Relaxed point defects in ZrSc2Sb3IrPt2 (Imm2)

Each is one defect in a periodic cell, named by the atoms that it adds and removes. Nearby atoms may have rearranged, and its site needn't be the most stable one. Unless it was free, the lattice is the bulk crystal's, which may come from another functional.

Sc in place of one Ir atom (Ir5Pt12Sb18Sc13Zr6, charge -3, atomic moments summing to 0.8 μB), relaxed in r2SCAN:
54
Lattice="-6.7187 -6.7369 -3.1742 -8.9583 0 6.3484 -2.2396 6.7369 -9.5226" pbc="T T T"
Ir -11.112 -0.008 -11.145
Sb -8.934 -0.016 -9.558
Sc -6.724 2.237 -9.546
Sb -4.488 4.482 -9.486
Pt -8.952 -2.217 -7.932
Pt -8.951 2.166 -7.931
Pt -4.49 2.23 -7.932
Zr -13.422 0 -6.369
Sc -4.471 4.518 -6.356
Sb -11.18 -2.253 -6.321
Sb -6.726 -2.249 -6.306
Zr -8.954 -0.012 -6.338
Zr -4.489 0.012 -6.336
Sb -6.721 2.248 -6.305
Sb -11.189 2.254 -6.313
Sc -8.948 4.482 -6.328
Ir -15.667 0.005 -4.806
Ir -11.21 -0.003 -4.81
Ir -6.736 -0.004 -4.8
Pt -6.736 -4.47 -4.716
Pt -11.223 4.483 -4.724
Pt -6.689 4.482 -4.717
Sc -15.661 -2.237 -3.196
Sc -11.219 -2.233 -3.195
Sb -13.447 0.02 -3.217
Sb -8.982 -0.004 -3.199
Sb -4.501 0.003 -3.193
Sc -11.206 2.224 -3.19
Sc -6.72 2.22 -3.158
Sc -2.218 2.211 -3.192
Sb -8.967 -4.499 -3.148
Sc -6.726 -2.22 -3.149
Sb -8.959 4.497 -3.149
Pt -9.007 -2.267 -1.631
Pt -4.459 -2.26 -1.627
Pt -13.45 -2.159 -1.586
Pt -8.995 2.273 -1.631
Pt -4.45 2.264 -1.629
Sc -13.437 -4.467 0.007
Sc -8.941 -4.516 -0.02
Sb -6.721 -2.289 0.015
Sb -11.203 -2.245 0.036
Zr -8.989 0.007 -0.016
Zr -4.449 -0.002 -0.018
Sb -11.21 2.261 0.031
Sb -6.714 2.276 0.017
Sc -6.729 -0.004 1.538
Pt -11.166 -4.486 1.623
Ir -11.284 0.013 1.556
Sb -8.967 0.006 3.149
Sb -4.459 0.004 3.139
Sb -13.424 -4.49 3.19
Sc -11.183 -2.203 3.156
Zr -8.949 0.003 6.331

Sc in place of one Pt atom (Ir6Pt11Sb18Sc13Zr6, charge -1, atomic moments summing to 1.5 μB), loosely relaxed in r2SCAN:
54
Lattice="-6.7187 -6.7369 -3.1742 -8.9583 0 6.3484 -2.2396 6.7369 -9.5226" pbc="T T T"
Sb -8.966 -0.03 -9.558
Sc -6.563 2.227 -9.639
Sb -4.478 4.477 -9.487
Sc -8.931 2.246 -7.965
Pt -8.957 -2.288 -7.932
Pt -4.415 2.217 -7.93
Sc -4.465 4.492 -6.36
Sb -11.194 -2.269 -6.313
Sb -6.717 -2.263 -6.31
Zr -13.428 0.007 -6.338
Zr -4.467 0.001 -6.332
Sb -11.174 2.245 -6.338
Sb -6.706 2.236 -6.31
Sc -8.971 4.643 -6.27
Zr -8.954 -0.109 -6.25
Pt -6.726 -4.516 -4.752
Ir -15.648 -0.023 -4.84
Ir -11.22 -0.046 -4.756
Ir -6.684 -0.04 -4.754
Pt -11.224 4.53 -4.731
Pt -6.694 4.53 -4.73
Sb -8.957 -4.484 -3.155
Sc -15.678 -2.232 -3.193
Sc -11.201 -2.231 -3.185
Sc -6.714 -2.218 -3.179
Sb -13.439 -0.021 -3.192
Sb -8.955 0.013 -3.195
Sb -4.455 0.008 -3.204
Sc -11.196 2.213 -3.206
Sc -6.692 2.223 -3.193
Sc -2.231 2.219 -3.187
Zr -11.197 6.721 -3.17
Sb -8.953 4.466 -3.143
Pt -13.45 -2.223 -1.575
Pt -8.997 -2.2 -1.615
Pt -4.447 -2.202 -1.62
Pt -8.951 2.23 -1.592
Pt -4.472 2.227 -1.585
Sc -9.095 -4.496 -0.098
Sc -13.444 -4.507 -0.014
Sb -11.213 -2.243 0.037
Sb -6.725 -2.216 0.011
Zr -8.944 0.007 -0.008
Zr -4.487 0.007 -0.009
Sb -11.177 2.235 0.026
Sb -6.718 2.273 0.019
Ir -11.184 -0.006 1.542
Ir -2.279 -0.021 1.505
Pt -11.255 -4.51 1.586
Ir -6.73 0.067 1.552
Sb -8.974 0.012 3.14
Sb -4.484 -0.005 3.138
Sb -13.459 -4.485 3.193
Sc -11.19 -2.246 3.166

Sc in place of one Pt atom (Ir6Pt11Sb18Sc13Zr6, charge -2, atomic moments summing to 2.2 μB), loosely relaxed in r2SCAN:
54
Lattice="-6.7187 -6.7369 -3.1742 -8.9583 0 6.3484 -2.2396 6.7369 -9.5226" pbc="T T T"
Zr -8.97 0.001 -12.684
Sb -8.97 -0.002 -9.562
Sc -6.668 2.246 -9.62
Sb -4.496 4.479 -9.487
Pt -8.967 -2.276 -7.941
Sc -8.934 2.232 -7.919
Pt -4.434 2.227 -7.927
Sc -4.472 4.513 -6.362
Sb -11.201 -2.253 -6.311
Sb -6.732 -2.254 -6.306
Zr -8.961 -0.051 -6.297
Zr -13.435 0.017 -6.342
Zr -4.48 0.005 -6.333
Sb -6.696 2.245 -6.285
Sb -11.189 2.261 -6.322
Sc -8.984 4.614 -6.328
Pt -6.738 -4.508 -4.751
Ir -15.662 -0.015 -4.847
Ir -11.241 -0.024 -4.756
Ir -6.683 -0.035 -4.745
Pt -11.235 4.544 -4.727
Pt -6.7 4.538 -4.727
Sc -15.694 -2.211 -3.199
Sc -11.216 -2.214 -3.187
Sc -6.723 -2.216 -3.166
Sb -13.461 0.007 -3.197
Sb -8.967 0.014 -3.206
Sb -4.462 0.015 -3.204
Sc -11.208 2.229 -3.203
Sc -6.71 2.231 -3.192
Sc -2.241 2.231 -3.186
Sb -8.963 4.479 -3.157
Sb -8.977 -4.477 -3.143
Pt -13.461 -2.211 -1.581
Pt -9.002 -2.191 -1.61
Pt -4.459 -2.189 -1.624
Pt -8.964 2.239 -1.59
Pt -4.486 2.237 -1.584
Sc -9.037 -4.485 -0.055
Sc -13.453 -4.496 -0.015
Sb -11.22 -2.236 0.031
Sb -6.737 -2.246 0.033
Zr -8.951 0.01 -0.009
Zr -4.502 0.004 -0.006
Sb -11.19 2.244 0.024
Sb -6.73 2.286 0.018
Ir -11.193 0.008 1.541
Ir -2.286 -0.017 1.504
Ir -6.743 0.077 1.544
Pt -11.254 -4.493 1.589
Sb -8.98 0.02 3.145
Sb -4.492 0.009 3.141
Sb -13.459 -4.473 3.193
Sc -11.189 -2.233 3.164

Zr in place of one Ir atom (Ir5Pt12Sb18Sc12Zr7, charge +1, atomic moments summing to 1.4 μB), loosely relaxed in r2SCAN:
54
Lattice="-6.7187 -6.7369 -3.1742 -8.9583 0 6.3484 -2.2396 6.7369 -9.5226" pbc="T T T"
Sb -8.922 -0.021 -9.558
Sb -13.186 0.015 -9.493
Sc -6.718 2.211 -9.532
Sb -4.481 4.457 -9.466
Ir -4.356 6.732 -8.017
Pt -8.966 -2.232 -7.917
Pt -8.959 2.17 -7.928
Pt -4.478 2.224 -7.922
Sc -4.432 4.485 -6.352
Sb -11.201 -2.244 -6.314
Sb -6.767 -2.215 -6.301
Zr -13.439 -0.01 -6.34
Zr -8.962 -0.001 -6.338
Zr -4.489 0.003 -6.344
Sb -11.24 2.21 -6.312
Sb -6.696 2.237 -6.31
Sc -9.023 4.216 -6.198
Ir -15.66 -0.002 -4.806
Ir -11.204 -0.008 -4.798
Ir -6.734 0.01 -4.785
Pt -6.756 -4.454 -4.707
Pt -11.248 4.455 -4.713
Pt -6.723 4.486 -4.734
Sc -15.664 -2.225 -3.181
Sc -11.214 -2.219 -3.187
Sc -6.723 -2.217 -3.165
Sb -13.441 0.012 -3.211
Sb -8.965 0.005 -3.203
Sb -4.514 0.006 -3.209
Sc -11.2 2.21 -3.168
Sc -6.729 2.24 -3.173
Sc -2.264 2.228 -3.167
Sb -8.963 -4.465 -3.128
Sb -8.97 4.49 -3.117
Pt -13.452 -2.171 -1.577
Pt -8.991 -2.219 -1.59
Pt -4.458 -2.241 -1.596
Pt -8.986 2.24 -1.587
Pt -4.467 2.247 -1.602
Zr -4.331 0.002 -0.079
Sc -8.896 -4.488 -0.015
Sb -11.186 -2.243 0.039
Sb -6.721 -2.228 0.045
Zr -9.038 0.014 -0.034
Sc -13.5 -4.242 0.13
Sb -6.725 2.22 0.06
Sb -11.202 2.263 0.05
Ir -11.264 0.004 1.534
Pt -11.206 -4.47 1.62
Zr -6.601 -0.023 1.809
Sb -13.448 -4.497 3.227
Sc -11.224 -2.227 3.173
Sb -9.052 0.008 3.165
Zr -8.943 -0.003 6.331

Zr in place of one Ir atom (Ir5Pt12Sb18Sc12Zr7, charge +3, atomic moments summing to 1.3 μB), loosely relaxed in r2SCAN:
54
Lattice="-6.7187 -6.7369 -3.1742 -8.9583 0 6.3484 -2.2396 6.7369 -9.5226" pbc="T T T"
Sb -8.937 -0.017 -9.576
Sb -13.282 0.02 -9.52
Sc -6.707 2.206 -9.546
Sb -4.478 4.464 -9.486
Pt -8.967 -2.222 -7.933
Pt -8.956 2.18 -7.942
Pt -4.471 2.232 -7.944
Zr -8.955 0.008 -6.353
Sc -4.449 4.5 -6.361
Sb -11.187 -2.23 -6.327
Sb -6.757 -2.226 -6.331
Zr -13.43 -0.005 -6.342
Sb -11.23 2.22 -6.332
Sb -6.677 2.229 -6.332
Sc -8.966 4.19 -6.169
Ir -15.669 0.005 -4.813
Ir -11.198 0.004 -4.807
Ir -6.727 0.007 -4.805
Pt -6.743 -4.45 -4.723
Pt -11.231 4.466 -4.725
Pt -6.702 4.482 -4.73
Sb -8.961 -4.466 -3.151
Sc -15.672 -2.213 -3.187
Sc -11.204 -2.207 -3.204
Sc -6.722 -2.217 -3.202
Sb -13.435 0.01 -3.227
Sb -8.952 0.011 -3.232
Sb -4.513 0.007 -3.234
Sc -11.197 2.221 -3.182
Sc -6.722 2.238 -3.192
Sc -2.271 2.246 -3.186
Sb -8.96 4.499 -3.121
Pt -13.447 -2.186 -1.586
Pt -9.003 -2.216 -1.618
Pt -4.444 -2.237 -1.622
Pt -8.996 2.24 -1.605
Pt -4.456 2.247 -1.618
Zr -9.072 0.017 -0.069
Zr -4.348 0.001 -0.09
Sc -8.915 -4.498 -0.023
Sb -11.189 -2.25 0.021
Sb -6.715 -2.273 -0.03
Zr -13.446 -0.001 -0.017
Sb -6.719 2.243 0.02
Sb -11.211 2.279 0.03
Sc -13.457 -4.279 0.112
Ir -11.271 0.009 1.503
Ir -2.161 0.004 1.502
Pt -11.194 -4.464 1.616
Zr -6.696 -0.058 1.71
Zr -15.673 -6.734 3.169
Sb -13.443 -4.503 3.207
Sc -11.221 -2.226 3.16
Sb -9.079 0.025 3.163

Zr in place of one Ir atom (Ir5Pt12Sb18Sc12Zr7, charge -1, atomic moments summing to 1.5 μB), loosely relaxed in r2SCAN:
54
Lattice="-6.7187 -6.7369 -3.1742 -8.9583 0 6.3484 -2.2396 6.7369 -9.5226" pbc="T T T"
Ir -11.119 -0.003 -11.159
Sb -8.936 -0.005 -9.56
Sb -13.331 0.002 -9.5
Sc -6.715 2.231 -9.544
Sb -4.482 4.479 -9.487
Pt -8.957 -2.214 -7.934
Pt -8.953 2.194 -7.931
Pt -4.488 2.231 -7.933
Sc -4.462 4.507 -6.355
Sb -11.184 -2.249 -6.317
Sb -6.732 -2.239 -6.316
Zr -13.425 0 -6.346
Zr -8.957 0.001 -6.346
Zr -4.492 0.011 -6.347
Sb -11.196 2.251 -6.314
Sb -6.717 2.252 -6.31
Sc -8.963 4.47 -6.31
Ir -15.667 0.005 -4.804
Ir -11.207 0.001 -4.81
Ir -6.735 0.001 -4.806
Pt -6.736 -4.471 -4.733
Pt -11.22 4.478 -4.722
Pt -6.697 4.479 -4.713
Sb -8.962 -4.488 -3.151
Sc -15.666 -2.227 -3.193
Sc -11.216 -2.225 -3.199
Sc -6.723 -2.22 -3.183
Sb -13.444 0.015 -3.212
Sb -8.977 -0.001 -3.21
Sb -4.498 0.002 -3.21
Sc -11.205 2.218 -3.185
Sc -6.722 2.22 -3.174
Sc -2.241 2.229 -3.197
Sb -8.96 4.489 -3.138
Pt -13.448 -2.178 -1.587
Pt -9.001 -2.245 -1.623
Pt -4.461 -2.25 -1.623
Pt -8.986 2.25 -1.609
Pt -4.461 2.25 -1.616
Sc -8.935 -4.506 -0.018
Sc -13.45 -4.441 -0.024
Sb -6.727 -2.308 -0.043
Sb -11.203 -2.249 0.032
Zr -8.996 0.004 -0.018
Zr -4.418 0 -0.032
Sb -11.21 2.264 0.029
Sb -6.72 2.277 0.002
Ir -11.264 0.008 1.537
Pt -11.181 -4.479 1.62
Zr -6.698 -0.043 1.602
Zr -15.665 -6.735 3.166
Sb -13.435 -4.495 3.187
Sc -11.198 -2.219 3.159
Sb -9.039 0.001 3.183

Zr in place of one Ir atom (Ir5Pt12Sb18Sc12Zr7, charge -3, atomic moments summing to 1.4 μB), loosely relaxed in r2SCAN:
54
Lattice="-6.7187 -6.7369 -3.1742 -8.9583 0 6.3484 -2.2396 6.7369 -9.5226" pbc="T T T"
Ir -11.103 -0.011 -11.153
Sb -8.928 -0.019 -9.563
Sc -6.732 2.242 -9.551
Sb -13.327 0.009 -9.517
Sb -4.491 4.48 -9.487
Pt -8.948 -2.225 -7.935
Pt -8.946 2.165 -7.937
Pt -4.493 2.231 -7.937
Zr -13.419 0.002 -6.365
Sc -4.456 4.508 -6.357
Sb -11.175 -2.255 -6.317
Sb -6.73 -2.245 -6.307
Zr -8.954 -0.014 -6.342
Zr -4.499 0.013 -6.345
Sb -6.717 2.245 -6.306
Sb -11.185 2.253 -6.311
Sc -8.947 4.44 -6.312
Ir -15.664 0.007 -4.815
Ir -11.208 -0.003 -4.813
Ir -6.743 -0.004 -4.8
Pt -6.745 -4.472 -4.721
Pt -11.233 4.484 -4.725
Pt -6.676 4.478 -4.712
Sb -8.974 -4.499 -3.151
Sc -15.656 -2.237 -3.206
Sc -11.231 -2.241 -3.2
Sc -6.731 -2.224 -3.152
Sb -13.448 0.023 -3.223
Sb -8.99 -0.005 -3.204
Sb -4.508 0.002 -3.206
Sc -11.211 2.223 -3.194
Sc -6.726 2.22 -3.158
Sc -2.23 2.21 -3.194
Sb -8.962 4.498 -3.156
Pt -9.005 -2.262 -1.632
Pt -4.472 -2.256 -1.623
Pt -13.454 -2.157 -1.598
Pt -8.995 2.269 -1.631
Pt -4.466 2.256 -1.627
Zr -9.015 0.003 -0.054
Sc -8.92 -4.503 -0.021
Sc -13.438 -4.419 0.026
Sb -6.733 -2.259 0.027
Sb -11.203 -2.241 0.029
Zr -4.443 -0.004 -0.035
Sb -11.21 2.255 0.024
Sb -6.731 2.251 0.027
Ir -11.288 0.011 1.542
Pt -11.153 -4.473 1.631
Zr -6.667 -0.002 1.638
Sb -9.011 0.005 3.134
Sb -13.428 -4.489 3.186
Sc -11.195 -2.202 3.157
Zr -8.947 0.005 6.322

Zr in place of one Ir atom (Ir5Pt12Sb18Sc12Zr7, charge +2, atomic moments summing to 2 μB), loosely relaxed in r2SCAN:
54
Lattice="-6.7187 -6.7369 -3.1742 -8.9583 0 6.3484 -2.2396 6.7369 -9.5226" pbc="T T T"
Sb -8.934 -0.014 -9.572
Sb -13.255 0.014 -9.511
Sc -6.711 2.206 -9.543
Sb -4.478 4.456 -9.478
Pt -8.967 -2.223 -7.933
Pt -8.961 2.179 -7.939
Pt -4.476 2.228 -7.937
Zr -8.957 0.005 -6.356
Sc -4.447 4.496 -6.362
Sb -11.195 -2.236 -6.326
Sb -6.759 -2.222 -6.324
Zr -13.435 -0.007 -6.346
Sb -11.232 2.217 -6.324
Sb -6.693 2.239 -6.326
Sc -9.003 4.235 -6.197
Ir -15.667 0.002 -4.815
Ir -11.2 -0.001 -4.809
Ir -6.727 0.008 -4.806
Pt -6.749 -4.456 -4.727
Pt -11.241 4.462 -4.722
Pt -6.714 4.484 -4.736
Sc -15.673 -2.212 -3.192
Sc -11.209 -2.207 -3.205
Sc -6.719 -2.218 -3.198
Sb -13.439 0.011 -3.224
Sb -8.953 0.008 -3.23
Sb -4.51 0.007 -3.235
Sc -11.199 2.212 -3.182
Sc -6.724 2.24 -3.198
Sc -2.263 2.24 -3.189
Sb -8.959 -4.462 -3.145
Sb -8.965 4.494 -3.122
Pt -13.451 -2.177 -1.587
Pt -9.002 -2.215 -1.615
Pt -4.445 -2.239 -1.621
Pt -8.994 2.237 -1.607
Pt -4.453 2.247 -1.623
Zr -9.058 0.014 -0.061
Zr -4.326 0.001 -0.107
Sc -8.914 -4.498 -0.024
Sb -11.193 -2.252 0.026
Sb -6.723 -2.273 -0.014
Zr -13.445 0.004 -0.015
Sb -11.208 2.278 0.035
Sb -6.727 2.258 0.017
Sc -13.48 -4.28 0.109
Ir -11.259 0.007 1.506
Ir -2.147 0.002 1.497
Pt -11.2 -4.469 1.614
Zr -6.651 -0.035 1.703
Sb -13.447 -4.5 3.212
Sc -11.217 -2.229 3.158
Sb -9.057 0.009 3.165
Zr -8.949 -0.001 6.333

Zr in place of one Ir atom (Ir5Pt12Sb18Sc12Zr7, charge -2, atomic moments summing to 0.7 μB), loosely relaxed in r2SCAN:
54
Lattice="-6.7187 -6.7369 -3.1742 -8.9583 0 6.3484 -2.2396 6.7369 -9.5226" pbc="T T T"
Ir -11.1 -0.005 -11.161
Sb -8.929 -0.013 -9.566
Sc -6.731 2.242 -9.55
Sb -13.283 -0.002 -9.48
Sb -4.495 4.482 -9.486
Pt -8.951 -2.219 -7.938
Pt -8.954 2.181 -7.941
Pt -4.494 2.231 -7.935
Sc -4.452 4.502 -6.355
Sb -11.174 -2.252 -6.316
Sb -6.737 -2.235 -6.312
Zr -13.423 -0.002 -6.35
Zr -8.958 -0.005 -6.347
Zr -4.498 0.012 -6.347
Sb -11.199 2.247 -6.315
Sb -6.72 2.248 -6.308
Sc -8.97 4.426 -6.297
Ir -15.665 0.005 -4.813
Ir -11.208 0 -4.81
Ir -6.74 0.001 -4.802
Pt -6.745 -4.472 -4.734
Pt -11.238 4.478 -4.726
Pt -6.684 4.469 -4.703
Sc -15.659 -2.233 -3.203
Sc -11.226 -2.237 -3.196
Sc -6.728 -2.222 -3.169
Sb -13.449 0.02 -3.217
Sb -8.982 -0.003 -3.206
Sb -4.5 0.004 -3.212
Sc -11.212 2.22 -3.189
Sc -6.723 2.22 -3.163
Sc -2.229 2.215 -3.199
Sb -8.965 -4.489 -3.149
Sb -8.967 4.491 -3.148
Pt -4.481 -2.252 -1.622
Pt -13.456 -2.165 -1.593
Pt -8.998 -2.244 -1.615
Pt -8.991 2.254 -1.615
Pt -4.457 2.257 -1.627
Sc -8.924 -4.499 -0.021
Sc -13.483 -4.433 -0.033
Sb -6.742 -2.261 0.01
Sb -11.207 -2.25 0.031
Zr -8.995 0.012 -0.016
Zr -4.433 0.013 -0.049
Sb -11.21 2.258 0.026
Sb -6.724 2.255 0.013
Ir -11.267 0.007 1.534
Pt -11.178 -4.474 1.625
Zr -6.63 -0.005 1.647
Sb -9.011 -0.007 3.141
Sb -13.436 -4.493 3.179
Sc -11.204 -2.211 3.158
Zr -8.949 0.004 6.32

Zr in place of one Pt atom (Ir6Pt11Sb18Sc12Zr7, charge +2, atomic moments summing to 1.3 μB), relaxed in r2SCAN:
54
Lattice="-6.7187 -6.7369 -3.1742 -8.9583 0 6.3484 -2.2396 6.7369 -9.5226" pbc="T T T"
Sc -6.435 2.215 -9.696
Sb -8.972 -0.085 -9.567
Sb -4.46 4.494 -9.476
Zr -8.923 2.269 -8.072
Pt -8.959 -2.292 -7.905
Pt -4.42 2.215 -7.925
Sb -11.204 -2.272 -6.313
Sb -6.704 -2.269 -6.319
Zr -8.951 -0.103 -6.28
Zr -13.44 -0.005 -6.331
Sb -11.167 2.236 -6.328
Sb -6.734 2.231 -6.3
Sc -4.481 4.482 -6.346
Sc -8.978 4.638 -6.239
Pt -6.72 -4.514 -4.755
Ir -15.635 -0.011 -4.832
Ir -11.204 -0.038 -4.772
Ir -6.703 -0.038 -4.77
Pt -11.214 4.53 -4.728
Pt -6.712 4.523 -4.719
Sb -8.94 -4.474 -3.165
Sc -15.667 -2.251 -3.179
Sc -11.191 -2.235 -3.18
Sc -6.712 -2.206 -3.202
Sb -13.41 -0.05 -3.192
Sb -8.953 0.023 -3.193
Sb -4.467 0.019 -3.205
Sc -11.196 2.214 -3.179
Sc -6.705 2.219 -3.163
Sc -2.234 2.216 -3.174
Zr -11.192 6.731 -3.18
Sb -8.964 4.457 -3.12
Pt -13.442 -2.232 -1.572
Pt -9 -2.203 -1.612
Pt -4.429 -2.204 -1.621
Pt -8.965 2.227 -1.57
Pt -4.472 2.232 -1.577
Sc -9.193 -4.51 -0.126
Sc -13.441 -4.515 -0.017
Sb -11.218 -2.233 0.045
Sb -6.715 -2.145 -0.03
Zr -13.427 -0.011 0.021
Zr -8.966 0.018 0.005
Zr -4.468 0.029 -0.003
Sb -11.192 2.238 0.049
Sb -6.717 2.264 0.027
Ir -11.195 -0.004 1.547
Ir -2.286 -0.002 1.514
Pt -11.254 -4.517 1.596
Ir -6.728 0.056 1.563
Sb -8.981 0.011 3.138
Sb -4.497 -0.029 3.143
Sb -13.46 -4.478 3.178
Sc -11.189 -2.236 3.168

Zr in place of one Pt atom (Ir6Pt11Sb18Sc12Zr7, charge -4), loosely relaxed in r2SCAN:
54
Lattice="-6.7187 -6.7369 -3.1742 -8.9583 0 6.3484 -2.2396 6.7369 -9.5226" pbc="T T T"
Sb -9.012 -0.039 -9.568
Sc -6.793 2.177 -9.465
Sb -4.5 4.441 -9.496
Zr -2.249 6.721 -9.504
Pt -8.952 -2.327 -7.951
Zr -8.81 2.236 -8.024
Pt -4.424 2.207 -7.927
Sb -11.077 2.251 -6.403
Sc -4.475 4.483 -6.357
Sb -6.729 -2.27 -6.293
Sb -11.16 -2.25 -6.301
Zr -8.911 -0.078 -6.327
Zr -13.417 0.04 -6.333
Zr -4.476 -0.002 -6.329
Sb -6.709 2.259 -6.267
Sc -8.922 4.601 -6.325
Ir -15.663 -0.031 -4.836
Ir -11.236 0.001 -4.784
Pt -6.732 -4.523 -4.737
Ir -6.641 -0.047 -4.727
Pt -11.215 4.513 -4.74
Pt -6.665 4.549 -4.696
Sc -15.697 -2.213 -3.203
Sc -11.219 -2.207 -3.206
Sb -13.45 0.004 -3.204
Sb -8.957 0.016 -3.234
Sb -4.443 -0.018 -3.184
Sc -11.194 2.223 -3.232
Sc -6.683 2.225 -3.2
Sc -2.226 2.2 -3.18
Sb -8.948 4.48 -3.165
Sb -8.982 -4.487 -3.137
Sc -6.723 -2.234 -3.149
Pt -13.459 -2.218 -1.584
Pt -9.027 -2.179 -1.633
Pt -4.467 -2.218 -1.607
Pt -8.959 2.239 -1.609
Pt -4.469 2.226 -1.585
Sc -9.004 -4.494 -0.069
Sc -13.448 -4.493 0
Sb -11.212 -2.252 0.028
Sb -6.761 -2.216 0.032
Zr -8.943 0.009 -0.02
Zr -4.513 -0.01 -0.007
Sb -11.185 2.215 0.018
Sb -6.729 2.296 0.006
Ir -2.302 -0.051 1.48
Ir -6.737 0.107 1.548
Pt -11.233 -4.494 1.605
Ir -11.182 -0.011 1.552
Sb -8.956 0.001 3.149
Sb -4.479 0.014 3.147
Sb -13.449 -4.485 3.226
Sc -11.166 -2.265 3.173

Zr in place of one Pt atom (Ir6Pt11Sb18Sc12Zr7, charge +1, atomic moments summing to 2 μB), relaxed in r2SCAN:
54
Lattice="-6.7187 -6.7369 -3.1742 -8.9583 0 6.3484 -2.2396 6.7369 -9.5226" pbc="T T T"
Sc -6.516 2.184 -9.653
Sb -8.963 -0.015 -9.54
Sb -4.483 4.474 -9.478
Zr -8.948 2.4 -8.012
Pt -8.954 -2.265 -7.915
Pt -4.427 2.21 -7.92
Sc -4.467 4.49 -6.351
Sb -11.187 -2.268 -6.308
Sb -6.706 -2.269 -6.325
Zr -8.948 -0.07 -6.304
Zr -13.44 -0.009 -6.332
Sb -11.197 2.231 -6.302
Sb -6.705 2.228 -6.293
Sc -8.968 4.681 -6.143
Pt -6.72 -4.519 -4.762
Ir -15.645 -0.025 -4.827
Ir -11.206 -0.036 -4.772
Ir -6.702 -0.037 -4.78
Pt -11.23 4.53 -4.706
Pt -6.688 4.52 -4.705
Sb -8.948 -4.482 -3.172
Sc -15.672 -2.243 -3.18
Sc -11.201 -2.238 -3.19
Sc -6.712 -2.215 -3.224
Sb -13.416 -0.041 -3.193
Sb -8.957 0.017 -3.207
Sb -4.462 0.01 -3.216
Sc -11.2 2.213 -3.172
Sc -6.701 2.213 -3.171
Sc -2.233 2.218 -3.185
Zr -11.195 6.727 -3.165
Sb -8.96 4.453 -3.101
Pt -13.441 -2.24 -1.576
Pt -9.018 -2.207 -1.634
Pt -4.424 -2.209 -1.641
Pt -8.96 2.217 -1.569
Pt -4.472 2.222 -1.583
Sc -9.144 -4.54 -0.132
Sb -6.717 -2.126 -0.12
Sc -13.437 -4.528 -0.022
Sb -11.21 -2.251 0.038
Zr -13.42 -0.017 0.011
Zr -8.966 0.006 -0.002
Zr -4.463 0.014 -0.01
Sb -11.19 2.241 0.045
Sb -6.717 2.249 0.027
Ir -11.19 -0.008 1.54
Ir -2.276 -0.016 1.513
Pt -11.249 -4.525 1.585
Ir -6.724 0.032 1.565
Sb -8.984 0.003 3.14
Sb -4.485 -0.03 3.14
Sb -13.454 -4.491 3.184
Sc -11.187 -2.243 3.164

Zr in place of one Pt atom (Ir6Pt11Sb18Sc12Zr7, charge -1, atomic moments summing to 2.1 μB), loosely relaxed in r2SCAN:
54
Lattice="-6.7187 -6.7369 -3.1742 -8.9583 0 6.3484 -2.2396 6.7369 -9.5226" pbc="T T T"
Sc -6.631 2.22 -9.651
Sb -8.97 -0.022 -9.589
Sb -4.496 4.475 -9.492
Pt -8.962 -2.267 -7.938
Pt -4.434 2.229 -7.934
Zr -8.947 2.256 -7.926
Sc -4.472 4.51 -6.358
Sb -11.195 -2.251 -6.308
Sb -6.722 -2.257 -6.315
Zr -8.948 -0.056 -6.269
Zr -13.439 0.023 -6.342
Zr -4.473 0.008 -6.337
Sb -11.23 2.237 -6.31
Sb -6.693 2.255 -6.266
Sc -8.959 4.639 -6.275
Ir -15.654 -0.017 -4.852
Pt -6.741 -4.511 -4.757
Ir -11.227 -0.029 -4.752
Ir -6.688 -0.035 -4.752
Pt -11.232 4.535 -4.735
Pt -6.693 4.546 -4.716
Sc -15.686 -2.217 -3.199
Sc -11.206 -2.221 -3.184
Sc -6.721 -2.215 -3.188
Sb -13.45 -0.005 -3.199
Sb -8.963 0.017 -3.198
Sb -4.459 0.017 -3.206
Sc -11.206 2.226 -3.191
Sc -6.701 2.234 -3.178
Sc -2.241 2.234 -3.188
Sb -8.967 -4.479 -3.145
Sb -8.961 4.472 -3.143
Pt -13.458 -2.209 -1.586
Pt -9.003 -2.197 -1.612
Pt -4.454 -2.194 -1.629
Pt -8.964 2.237 -1.588
Pt -4.478 2.238 -1.584
Sc -9.08 -4.511 -0.064
Sc -13.458 -4.494 -0.022
Sb -11.22 -2.235 0.031
Sb -6.723 -2.193 -0.008
Zr -8.959 0.018 -0.005
Zr -4.496 0.01 -0.008
Zr -0.013 -0.012 -0.004
Sb -11.194 2.25 0.027
Sb -6.726 2.284 0.019
Ir -11.194 0.009 1.535
Ir -2.285 -0.021 1.501
Ir -6.741 0.083 1.544
Pt -11.276 -4.492 1.582
Sb -8.984 0.015 3.135
Sb -4.499 0.009 3.138
Sb -13.473 -4.476 3.185
Sc -11.197 -2.234 3.155
